Relaxed structures: Co6ZrSi4

One point defect at a time was put into Co6ZrSi4: Si vacancy (9-fold site); Si vacancy (6-fold site). The perfect cell has 33 atoms. Its lattice was held, and the atoms relaxed.

Co6ZrSi4 (P-6m2), relaxed in r2SCAN:
{"group": "P-6m2", "cell": {"a": 6.463, "c": 3.545}, "sites": [["Co", "3j", 0.5335, 0.0669, 0], ["Co", "3k", 0.2027, 0.4054, 0.5], ["Si", "1c", "1/3", "2/3", 0], ["Si", "3k", 0.3952, 0.1976, 0.5], ["Zr", "1a", 0, 0, 0]]}

Co6ZrSi4 (P-6m2), relaxed in r2SCAN+rVV10:
{"group": "P-6m2", "cell": {"a": 6.45, "c": 3.538}, "sites": [["Co", "3j", 0.5335, 0.0669, 0], ["Co", "3k", 0.2027, 0.4054, 0.5], ["Si", "1c", "1/3", "2/3", 0], ["Si", "3k", 0.3952, 0.1976, 0.5], ["Zr", "1a", 0, 0, 0]]}

A neutral Si vacancy (9-fold site) in Co6ZrSi4 (P-6m2), 33-atom cell, relaxed in r2SCAN:
{"group": "R32", "cell": {"a": 11.195, "c": 10.635}, "sites": [["Co", "9d", 0, 0.1988, 0], ["Co", "9e", 0, 0.8705, 0.5], ["Co", "18f", 0.0001, 0.873, 0.151], ["Co", "18f", 0.0002, 0.1992, 0.3317], ["Si", "6c", 0, 0, 0.3263], ["Si", "9e", 0, 0.4699, 0.5], ["Si", "18f", 0.0002, 0.4686, 0.1679], ["Zr", "9d", 0, 0.6637, 0]]}

A neutral Si vacancy (9-fold site) in Co6ZrSi4 (P-6m2), 33-atom cell, relaxed in PBEsol:
{"group": "R32", "cell": {"a": 11.19, "c": 10.583}, "sites": [["Co", "9d", 0, 0.1995, 0], ["Co", "9e", 0, 0.8706, 0.5], ["Co", "18f", 0.0001, 0.8731, 0.1483], ["Co", "18f", 0.0003, 0.1995, 0.3316], ["Si", "6c", 0, 0, 0.3249], ["Si", "9e", 0, 0.471, 0.5], ["Si", "18f", 0.0004, 0.4695, 0.168], ["Zr", "9d", 0, 0.6626, 0]]}

A neutral Si vacancy (9-fold site) in Co6ZrSi4 (P-6m2), 33-atom cell, relaxed in r2SCAN+rVV10:
{"group": "R32", "cell": {"a": 11.171, "c": 10.614}, "sites": [["Co", "9d", 0, 0.1987, 0], ["Co", "9e", 0, 0.8705, 0.5], ["Co", "18f", 0.0001, 0.8731, 0.1505], ["Co", "18f", 0.0001, 0.1992, 0.3316], ["Si", "6c", 0, 0, 0.3261], ["Si", "9e", 0, 0.47, 0.5], ["Si", "18f", 0.0003, 0.4687, 0.168], ["Zr", "9d", 0, 0.6634, 0]]}

A neutral Si vacancy (6-fold site) in Co6ZrSi4 (P-6m2), 33-atom cell, spin-polarized, relaxed in r2SCAN (doubtful):
32
Lattice="6.4632 0 3.5451 -3.2316 5.5973 3.5451 -3.2316 -5.5973 3.5451" pbc="T T T"
Zr 0.035 -0.007 0.035
Co -1.295 -3.003 3.537
Si 3.207 -1.852 3.545
Zr 0.024 -0.014 3.545
Co 3.267 0.399 3.529
Co -1.956 2.623 3.558
Si -0.009 3.725 3.552
Si -1.275 -4.476 5.325
Co 3.09 -3.411 5.324
Co -3.224 -3.33 5.306
Si 0.008 -2.255 5.31
Co -4.501 -1.133 5.318
Co -1.96 -1.141 5.329
Co 1.959 -1.139 5.325
Co 4.475 -1.148 5.302
Si -4.573 1.111 5.316
Si -1.886 1.096 5.29
Si 1.914 1.121 5.307
Si 4.571 1.085 5.346
Co 0 2.296 5.333
Si -3.245 3.379 5.328
Si 3.214 3.405 5.319
Co -1.266 4.47 5.311
Co 1.267 4.627 5.311
Co -1.278 -2.975 7.098
Co 1.299 -3.049 7.072
Si 3.233 -1.855 7.083
Zr 0.024 -0.026 7.055
Co -3.173 0.4 7.109
Co 3.213 0.382 7.078
Co -1.943 2.569 7.106
Co 1.924 2.621 7.09

A neutral Si vacancy (6-fold site) in Co6ZrSi4 (P-6m2), 33-atom cell, spin-polarized, relaxed in PBEsol:
32
Lattice="6.4606 0 3.5275 -3.2303 5.5951 3.5275 -3.2303 -5.5951 3.5275" pbc="T T T"
Co -1.282 -2.99 3.519
Si 3.221 -1.86 3.528
Zr 0.018 -0.011 3.528
Co -3.229 0.368 3.534
Co 3.223 0.384 3.547
Co -1.934 2.612 3.521
Co 1.948 2.605 3.536
Si -1.23 -4.482 5.289
Co 3.132 -3.393 5.281
Co -3.209 -3.341 5.297
Si 0.036 -2.289 5.294
Co 1.956 -1.157 5.3
Co 4.487 -1.156 5.289
Co -4.497 -1.134 5.291
Co -1.941 -1.145 5.285
Si -4.578 1.11 5.28
Si -1.901 1.106 5.29
Si 1.91 1.09 5.305
Si 4.552 1.093 5.293
Co 0.014 2.287 5.293
Si -3.22 3.396 5.277
Si 3.21 3.41 5.302
Co -1.251 4.479 5.282
Co 1.274 4.579 5.301
Zr 3.209 -5.551 7.043
Co -3.233 0.393 7.03
Co -1.951 2.612 7.036
Co 1.274 -2.992 7.08
Si 3.223 -1.891 7.051
Si -3.211 -1.846 7.059
Zr -0.049 -0.003 7.067
Co 1.936 2.612 7.055

A neutral Si vacancy (6-fold site) in Co6ZrSi4 (P-6m2), 33-atom cell, spin-polarized, relaxed in r2SCAN+rVV10 (doubtful):
32
Lattice="6.4496 0 3.538 -3.2248 5.5855 3.538 -3.2248 -5.5855 3.538" pbc="T T T"
Zr 0.031 -0.006 0.033
Co -1.292 -2.996 3.53
Si 3.202 -1.848 3.538
Zr 0.024 -0.014 3.538
Co 3.262 0.397 3.521
Co -1.951 2.618 3.55
Si -0.007 3.72 3.545
Si -1.271 -4.467 5.314
Co 3.081 -3.406 5.312
Co -3.217 -3.323 5.297
Si 0.008 -2.251 5.3
Co -4.491 -1.131 5.307
Co -1.955 -1.138 5.317
Co 1.955 -1.137 5.313
Co 4.465 -1.147 5.293
Si -4.564 1.109 5.306
Si -1.882 1.094 5.279
Si 1.91 1.117 5.297
Si 4.561 1.083 5.335
Co 0.001 2.292 5.321
Si -3.237 3.372 5.317
Si 3.207 3.398 5.308
Co -1.263 4.46 5.301
Co 1.266 4.621 5.302
Zr 0.021 -0.023 7.043
Co -1.276 -2.968 7.084
Co 1.296 -3.044 7.056
Si 3.225 -1.853 7.069
Co -3.165 0.4 7.096
Co 3.207 0.38 7.064
Co -1.938 2.562 7.093
Co 1.92 2.615 7.076
